Relaxed structures: Si0.21875Ge0.78125/Si0.75Ge0.25 on Si0.9375Ge0.0625(001)

Each layer is strained to the substrate's lattice, and an alloy is one quasirandom cell.

Bulk Si0.21875Ge0.78125, strained in its (001) plane (25 Ge and 7 Si atoms), relaxed in r2SCAN+rVV10:
32
Lattice="7.7004 0 0 0 7.7004 0 0 0 11.4187" pbc="T T T"
Ge 0.004 0.022 0.741
Ge 0.01 3.826 0.69
Ge 3.842 3.849 0.718
Si 3.846 0.002 0.769
Si 5.759 0.009 2.119
Ge 5.784 3.842 2.141
Si 1.941 7.684 2.142
Ge 1.917 3.867 2.165
Si 1.924 5.805 3.536
Ge 5.776 5.811 3.54
Ge 1.902 1.893 3.565
Ge 5.799 1.889 3.569
Si 0.004 1.908 4.985
Ge 3.847 1.914 4.991
Ge 0.029 5.792 4.962
Ge 3.82 5.788 4.966
Ge 0.03 0.022 6.418
Ge 3.82 0 6.445
Ge 0.003 3.828 6.382
Ge 3.847 3.852 6.411
Si 1.917 0.009 7.85
Ge 5.782 0.005 7.845
Ge 1.92 3.843 7.855
Ge 5.78 3.846 7.851
Ge 1.903 1.891 9.288
Ge 5.798 1.917 9.314
Ge 1.926 5.811 9.261
Ge 5.774 5.783 9.284
Si 0.01 1.91 10.715
Ge 3.841 1.886 10.738
Ge 0.005 5.787 10.71
Ge 3.845 5.815 10.734

A superlattice of the two layers (47 Ge and 49 Si atoms), relaxed in r2SCAN:
96
Lattice="7.7004 0 0 0 7.7004 0 0 0 33.6497" pbc="T T T"
Si 3.834 0.004 0.723
Ge 3.843 3.844 0.669
Ge 0.008 3.877 0.684
Ge 0.017 7.671 0.74
Si 5.75 -0.001 2.088
Ge 1.928 3.871 2.143
Ge 5.774 3.85 2.121
Si 1.952 7.68 2.134
Ge 1.902 1.895 3.547
Ge 5.8 1.885 3.539
Si 1.938 5.802 3.526
Ge 5.763 5.815 3.527
Ge 0.03 5.792 4.941
Si 0.002 1.909 4.966
Ge 3.85 1.914 4.973
Ge 3.82 5.789 4.969
Ge 0.03 0.023 6.404
Ge 3.82 0.005 6.441
Ge 0.002 3.828 6.368
Ge 3.849 3.848 6.405
Si 1.915 0.011 7.844
Ge 5.784 0.005 7.842
Ge 5.781 3.844 7.847
Ge 1.919 3.842 7.85
Ge 1.901 1.89 9.289
Ge 5.798 1.917 9.315
Ge 1.924 5.812 9.259
Ge 5.775 5.782 9.284
Si 0.009 1.91 10.72
Ge 3.84 1.886 10.744
Ge 0.004 5.787 10.716
Ge 3.845 5.815 10.739
Ge 0.012 3.823 12.116
Ge 3.838 3.85 12.149
Ge 0 0.024 12.167
Si 3.848 0.001 12.196
Si 5.759 0.011 13.555
Ge 5.786 3.84 13.568
Ge 1.914 3.868 13.602
Si 1.94 7.683 13.562
Ge 1.902 1.883 14.994
Ge 5.798 1.894 15.009
Si 1.918 5.814 14.965
Ge 5.78 5.807 14.97
Si 0.01 1.904 16.429
Ge 3.841 1.914 16.436
Ge 0.031 5.799 16.411
Ge 3.817 5.79 16.392
Si 0.007 0.024 17.831
Si 0.035 3.829 17.768
Si 3.814 3.863 17.788
Si 3.842 7.69 17.828
Ge 5.776 3.836 19.135
Si 5.767 0.013 19.167
Si 1.923 3.852 19.174
Si 1.932 7.699 19.189
Si 1.955 1.927 20.53
Si 5.743 1.91 20.535
Si 1.924 5.774 20.551
Ge 5.777 5.792 20.579
Si 3.85 1.943 21.919
Ge 7.698 1.918 21.891
Si 0.032 5.781 21.934
Si 3.818 5.756 21.945
Ge 3.849 0.006 23.329
Si 3.827 3.843 23.302
Ge 0.024 3.865 23.325
Ge 0.002 7.685 23.354
Si 1.93 0.025 24.732
Si 1.954 3.824 24.708
Ge 5.744 3.853 24.729
Si 5.771 7.697 24.753
Si 1.93 1.927 26.09
Si 5.772 1.907 26.118
Ge 1.933 5.773 26.095
Si 5.769 5.794 26.125
Si 0.012 1.927 27.459
Si 3.841 1.92 27.463
Si 3.868 5.781 27.49
Si 7.684 5.774 27.486
Si 0.006 0.009 28.831
Si 3.845 0.005 28.833
Si 0.023 3.843 28.831
Si 3.828 3.846 28.815
Si 5.772 0.028 30.175
Ge 5.766 3.821 30.201
Si 1.936 3.854 30.207
Si 1.929 7.697 30.194
Si 1.954 1.915 31.548
Si 5.746 1.887 31.588
Si 1.933 5.786 31.572
Ge 5.769 5.815 31.594
Ge 0.012 1.909 32.93
Si 0.03 5.791 32.943
Si 3.837 1.884 32.953
Si 3.822 5.814 32.975
